Relaxed crystal structures

La2CCl2 (P-3m1), relaxed in PBE:
{"group": "P-3m1", "cell": {"a": 4.025, "c": 10.291}, "sites": [["La", "2d", "1/3", "2/3", 0.1427], ["C", "1a", 0, 0, 0], ["Cl", "2d", "1/3", "2/3", 0.6846]]}

Hf2N2S (P-3m1), relaxed in PBE:
{"group": "P-3m1", "cell": {"a": 3.596, "c": 6.445}, "sites": [["Hf", "2d", "1/3", "2/3", 0.2965], ["S", "1a", 0, 0, 0], ["N", "2d", "1/3", "2/3", 0.6347]]}

Ba2PtCl2 (P-3m1), relaxed in PBE:
{"group": "P-3m1", "cell": {"a": 4.895, "c": 8.129}, "sites": [["Ba", "2d", "1/3", "2/3", 0.2176], ["Pt", "1a", 0, 0, 0], ["Cl", "2d", "1/3", "2/3", 0.6322]]}

Y2GeI2 (P-3m1), relaxed in PBE:
{"group": "P-3m1", "cell": {"a": 4.243, "c": 11.557}, "sites": [["Y", "2d", "1/3", "2/3", 0.1347], ["Ge", "1a", 0, 0, 0], ["I", "2d", "1/3", "2/3", 0.6918]]}

La2SCl2 (P-3m1), relaxed in PBE:
{"group": "P-3m1", "cell": {"a": 4.165, "c": 10.226}, "sites": [["La", "2d", "1/3", "2/3", 0.155], ["S", "1a", 0, 0, 0], ["Cl", "2d", "1/3", "2/3", 0.6777]]}

La2SI2 (P-3m1), relaxed in PBE:
{"group": "P-3m1", "cell": {"a": 4.311, "c": 11.648}, "sites": [["La", "2d", "1/3", "2/3", 0.1305], ["S", "1a", 0, 0, 0], ["I", "2d", "1/3", "2/3", 0.6858]]}
